Relaxed structures: InSe on PtO2

In the stack, the two sheets are strained by up to about 3% to share a cell.

The stack (In8O14Pt7Se8), relaxed in r2SCAN+rVV10:
37
Lattice="8.1359 0 0 -4.068 7.0459 0 0 0 24.3204" pbc="T T F"
O 3.485 0.666 6.967
O 0.574 1.676 6.969
O 5.814 2.681 6.967
O 2.904 3.694 6.964
O -0.002 4.698 6.973
O -2.906 5.707 6.97
O 2.326 6.71 6.97
Pt 8.135 0.001 7.95
Pt 5.229 1.005 7.945
Pt 2.322 2.014 7.939
Pt 4.649 4.026 7.942
Pt 1.743 5.034 7.948
Pt -0.583 3.019 7.951
Pt -1.164 6.039 7.953
O 1.742 0.342 8.925
O 6.969 1.341 8.929
O 4.063 2.347 8.911
O 1.166 3.358 8.922
O -1.746 4.358 8.929
O 3.491 5.364 8.924
O 0.579 6.375 8.929
Se 0.31 2.515 12.002
Se 4.383 2.522 12.018
Se -1.721 6.04 12.001
Se 2.342 6.045 12
In 0.313 0.17 13.253
In 4.382 0.168 13.255
In -1.718 3.696 13.257
In 2.345 3.696 13.254
In 0.311 0.169 16.052
In 4.378 0.169 16.053
In -1.723 3.693 16.053
In 2.343 3.693 16.053
Se 0.311 2.518 17.302
Se 4.378 2.519 17.301
Se -1.724 6.042 17.303
Se 2.344 6.042 17.302
